Relaxed structures: I4/mmm Bi2O2Te(101) on Pc Ag2ZnSiS4(010)

4 cells of Bi2O2Te(101) on 2 of Ag2ZnSiS4(010), with [010] along [101]; the film is strained by −1.2% and −3.8% in the plane and +2.2% along its normal. The learned potential PET-MAD placed the film on the substrate, for up to three pairs of terminations. DFT then relaxed up to 6 Å on each side of the interface, with the rest of the substrate held and the rest of the film rigid, and the same atoms of each slab alone.

The interface (24 Ag, 48 Bi, 48 O, 48 S, 12 Si, 24 Te and 12 Zn atoms), relaxed in r2SCAN+rVV10:
216
Lattice="-0.0649 7.8577 0 -12.8041 0 0 0 0 56" pbc="T T F"
S -9.111 6.219 7.229
S -2.709 6.219 7.229
S -8.763 1.838 7.553
S -2.361 1.838 7.553
Ag -6.874 5.83 8.108
Ag -0.472 5.83 8.108
S -11.722 0.064 8.155
S -5.319 0.064 8.155
Zn -6.648 1.883 8.293
Zn -0.246 1.883 8.293
Si -9.566 0.031 8.368
Si -3.163 0.031 8.368
Ag -9.454 4.118 8.581
Ag -3.052 4.118 8.581
S -12.057 3.829 8.926
S -5.655 3.829 8.926
S -9.016 7.838 10.455
Ag -6.467 7.834 10.509
S -2.614 7.838 10.455
Ag -0.065 7.834 10.509
Si -12.796 3.986 10.931
Si -6.394 3.986 10.931
S -8.525 4.074 11.001
S -2.123 4.074 11.001
Zn -9.613 5.993 11.707
Zn -3.211 5.993 11.707
Ag -9.718 1.981 11.765
Ag -3.316 1.981 11.765
S -11.953 5.757 11.756
S -5.551 5.757 11.756
S -12.208 2.172 11.901
S -5.806 2.172 11.901
S -9.026 6.128 13.978
S -2.624 6.128 13.978
S -8.75 1.79 14.135
S -2.348 1.79 14.135
Ag -6.543 5.905 14.112
Ag -0.141 5.905 14.112
Zn -6.426 2.027 14.151
Zn -0.024 2.027 14.151
S -11.713 0.139 14.903
S -5.311 0.139 14.903
Si -9.587 0.037 15.002
Si -3.185 0.037 15.002
Ag -9.635 3.929 15.206
Ag -3.233 3.929 15.206
S -12.156 3.872 15.378
S -5.754 3.872 15.378
S -8.988 7.801 17.029
S -2.586 7.801 17.029
Ag -6.402 0 17.201
Ag 0 0 17.201
Si -12.821 3.966 17.405
Si -6.419 3.966 17.405
S -8.544 4.068 17.504
S -2.143 4.068 17.504
Ag -9.712 1.976 18.295
Ag -3.31 1.976 18.295
S -11.983 5.719 18.272
S -5.581 5.719 18.272
Zn -9.659 5.955 18.256
Zn -3.257 5.955 18.256
S -12.194 2.199 18.429
S -5.792 2.199 18.429
S -9.093 6.114 20.535
Ag -6.624 6.025 20.582
Ag -0.222 5.995 20.588
S -2.685 6.109 20.566
S -8.784 1.831 20.668
S -2.377 1.761 20.727
Zn -6.458 2.03 20.663
Zn -0.059 2.029 20.654
S -11.746 0.16 21.393
S -5.323 0.164 21.419
Si -9.614 0.063 21.522
Si -3.206 0.016 21.635
S -12.158 3.927 21.735
Ag -3.335 3.907 21.742
S -5.877 3.942 21.813
Ag -9.6 3.925 21.939
S -9.018 0.049 23.554
Ag -6.61 7.656 23.628
Ag -0.055 0.046 23.685
Si -12.812 3.926 23.746
S -2.66 7.756 23.713
Si -6.407 3.879 23.87
S -2.151 3.914 24.02
S -8.534 4.011 24.302
S -5.647 2.059 24.65
S -5.514 5.648 24.701
S -12.048 5.692 24.659
S -12.111 2.231 24.789
Zn -9.735 6.037 24.756
Zn -3.153 5.796 24.966
Ag -3.145 1.922 25.369
Ag -9.734 2.124 25.734
Bi -6.842 1.69 27.137
Te -9.585 7.463 27.091
Bi -0.399 3.527 27.229
Bi -6.9 5.558 27.195
Bi -0.107 7.424 27.215
O -5.726 3.64 27.479
O -5.907 7.563 27.524
Te -2.786 5.755 27.644
O -12.104 1.693 27.738
O -12.112 5.439 27.739
Te -2.724 1.679 28.109
Te -9.127 3.564 28.362
O -6.207 5.589 29.335
O -6.103 1.671 29.381
Bi -4.89 3.58 29.439
O -12.574 7.488 29.407
O -12.564 3.586 29.531
Bi -5.032 7.537 29.518
Bi -11.38 1.673 29.727
Bi -11.393 5.505 29.741
Bi -7.783 1.678 30.985
Bi -1.493 3.563 31.034
Bi -7.821 5.516 30.988
Bi -1.503 7.507 30.998
O -0.309 1.613 31.317
O -6.674 3.606 31.324
O -0.331 5.562 31.311
O -6.699 7.528 31.257
Te -3.777 5.565 32.24
Te -3.744 1.622 32.253
Te -10.147 3.582 32.32
Te -10.168 7.519 32.296
O -7.24 1.624 33.191
O -0.854 3.589 33.191
O -7.272 5.553 33.191
O -0.886 7.518 33.191
Bi -12.475 1.617 33.559
Bi -6.09 3.581 33.559
Bi -12.508 5.545 33.559
Bi -6.122 7.51 33.559
Bi -8.947 1.651 34.798
Bi -2.562 3.615 34.798
Bi -8.98 5.579 34.798
Bi -2.594 7.544 34.798
O -1.379 1.632 35.166
O -7.797 3.597 35.166
O -1.412 5.561 35.166
O -7.83 7.526 35.166
Te -4.882 1.628 36.119
Te -11.3 3.592 36.119
Te -4.914 5.556 36.119
Te -11.333 7.521 36.119
O -8.385 1.624 37.071
O -1.999 3.589 37.071
O -8.418 5.553 37.071
O -2.032 7.518 37.071
Bi -0.817 1.617 37.439
Bi -7.235 3.581 37.439
Bi -0.849 5.545 37.439
Bi -7.267 7.51 37.439
Bi -10.093 1.651 38.678
Bi -3.707 3.615 38.678
Bi -10.126 5.579 38.678
Bi -3.74 7.544 38.678
O -2.525 1.632 39.045
O -8.943 3.597 39.045
O -2.557 5.561 39.045
O -8.975 7.526 39.045
Te -6.027 1.628 39.998
Te -12.446 3.592 39.998
Te -6.06 5.556 39.998
Te -12.478 7.521 39.998
O -9.531 1.624 40.95
O -3.145 3.589 40.95
O -9.563 5.553 40.95
O -3.177 7.518 40.95
Bi -1.962 1.617 41.318
Bi -8.381 3.581 41.318
Bi -1.995 5.545 41.318
Bi -8.413 7.51 41.318
Bi -11.239 1.651 42.558
Bi -4.853 3.615 42.558
Bi -11.271 5.579 42.558
Bi -4.885 7.544 42.558
O -3.67 1.632 42.925
O -10.088 3.597 42.925
O -3.703 5.561 42.925
O -10.121 7.526 42.925
Te -7.173 1.628 43.878
Te -0.787 3.592 43.878
Te -7.205 5.556 43.878
Te -0.82 7.521 43.878
O -10.664 1.63 44.818
O -4.278 3.594 44.818
O -10.696 5.559 44.818
O -4.31 7.523 44.818
Bi -3.061 1.65 45.137
Bi -9.479 3.614 45.137
Bi -3.093 5.578 45.137
Bi -9.512 7.543 45.137
Bi -12.383 1.621 46.487
Bi -5.997 3.585 46.487
Bi -12.415 5.55 46.487
Bi -6.029 7.514 46.487
O -4.795 1.63 46.74
O -11.213 3.594 46.74
O -4.827 5.558 46.74
O -11.246 7.523 46.74
Te -8.297 1.634 47.87
Te -1.912 3.599 47.87
Te -8.33 5.563 47.87
Te -1.944 7.528 47.87
O -11.651 1.623 48.543
O -5.265 3.587 48.543
O -11.684 5.552 48.543
O -5.298 7.516 48.543
Bi -4.106 1.639 48.807
Bi -10.524 3.603 48.807
Bi -4.138 5.568 48.807
Bi -10.556 7.532 48.807

The strained slab of I4/mmm Bi2O2Te(101) alone (48 Bi, 48 O and 24 Te atoms), relaxed in r2SCAN+rVV10:
120
Lattice="-0.0649 7.8577 0 -12.8041 0 0 0 0 34.56" pbc="T T F"
Bi -6.845 1.604 6.513
Bi -0.459 3.568 6.514
Bi -6.878 5.533 6.513
Bi -0.492 7.497 6.513
O -12.097 1.611 6.765
O -5.711 3.576 6.765
O -12.13 5.54 6.766
O -5.744 7.505 6.766
Te -2.627 1.599 7.463
Te -9.045 3.564 7.463
Te -2.659 5.528 7.463
Te -9.077 7.493 7.463
O -6.148 1.604 8.57
O -12.567 3.57 8.571
O -6.181 5.533 8.571
O -12.599 7.498 8.569
Bi -11.378 1.617 8.815
Bi -4.992 3.581 8.815
Bi -11.411 5.546 8.816
Bi -5.024 7.51 8.815
Bi -7.888 1.586 10.209
Bi -1.502 3.55 10.209
Bi -7.92 5.515 10.209
Bi -1.534 7.479 10.209
O -0.285 1.605 10.506
O -6.703 3.57 10.506
O -0.317 5.533 10.506
O -6.735 7.498 10.506
Te -3.769 1.601 11.48
Te -10.188 3.564 11.48
Te -3.802 5.529 11.48
Te -10.22 7.495 11.48
O -7.276 1.6 12.402
O -0.89 3.564 12.402
O -7.308 5.529 12.402
O -0.922 7.493 12.402
Bi -12.511 1.592 12.771
Bi -6.126 3.556 12.771
Bi -12.544 5.521 12.771
Bi -6.158 7.485 12.771
Bi -8.984 1.626 14.01
Bi -2.598 3.59 14.01
Bi -9.016 5.555 14.01
Bi -2.63 7.519 14.01
O -1.415 1.607 14.377
O -7.833 3.572 14.377
O -1.448 5.536 14.377
O -7.866 7.501 14.377
Te -4.918 1.603 15.33
Te -11.336 3.567 15.33
Te -4.95 5.532 15.33
Te -11.369 7.496 15.33
O -8.421 1.6 16.282
O -2.035 3.564 16.282
O -8.454 5.529 16.282
O -2.068 7.493 16.282
Bi -0.853 1.592 16.65
Bi -7.271 3.556 16.65
Bi -0.885 5.521 16.65
Bi -7.304 7.485 16.65
Bi -10.129 1.626 17.889
Bi -3.743 3.59 17.889
Bi -10.162 5.555 17.889
Bi -3.776 7.519 17.889
O -2.561 1.607 18.257
O -8.979 3.572 18.257
O -2.593 5.536 18.257
O -9.011 7.501 18.257
Te -6.063 1.603 19.21
Te -12.482 3.567 19.21
Te -6.096 5.532 19.21
Te -12.514 7.496 19.21
O -9.567 1.6 20.162
O -3.181 3.564 20.162
O -9.599 5.529 20.162
O -3.213 7.493 20.162
Bi -1.998 1.592 20.53
Bi -8.417 3.556 20.53
Bi -2.031 5.521 20.53
Bi -8.449 7.485 20.53
Bi -11.275 1.626 21.769
Bi -4.889 3.59 21.769
Bi -11.307 5.555 21.769
Bi -4.921 7.519 21.769
O -3.706 1.607 22.136
O -10.124 3.572 22.136
O -3.739 5.536 22.136
O -10.157 7.501 22.136
Te -7.209 1.603 23.089
Te -0.823 3.567 23.089
Te -7.241 5.532 23.089
Te -0.856 7.496 23.089
O -10.7 1.605 24.029
O -4.314 3.57 24.029
O -10.732 5.534 24.029
O -4.346 7.498 24.029
Bi -3.097 1.625 24.349
Bi -9.515 3.589 24.349
Bi -3.129 5.554 24.349
Bi -9.548 7.518 24.349
Bi -12.419 1.596 25.698
Bi -6.033 3.56 25.698
Bi -12.451 5.525 25.698
Bi -6.066 7.489 25.698
O -4.831 1.605 25.951
O -11.249 3.569 25.951
O -4.864 5.534 25.951
O -11.282 7.498 25.951
Te -8.333 1.61 27.081
Te -1.948 3.574 27.081
Te -8.366 5.539 27.081
Te -1.98 7.503 27.081
O -11.687 1.598 27.754
O -5.301 3.562 27.754
O -11.72 5.527 27.754
O -5.334 7.491 27.754
Bi -4.142 1.614 28.019
Bi -10.56 3.578 28.019
Bi -4.174 5.543 28.019
Bi -10.592 7.507 28.019
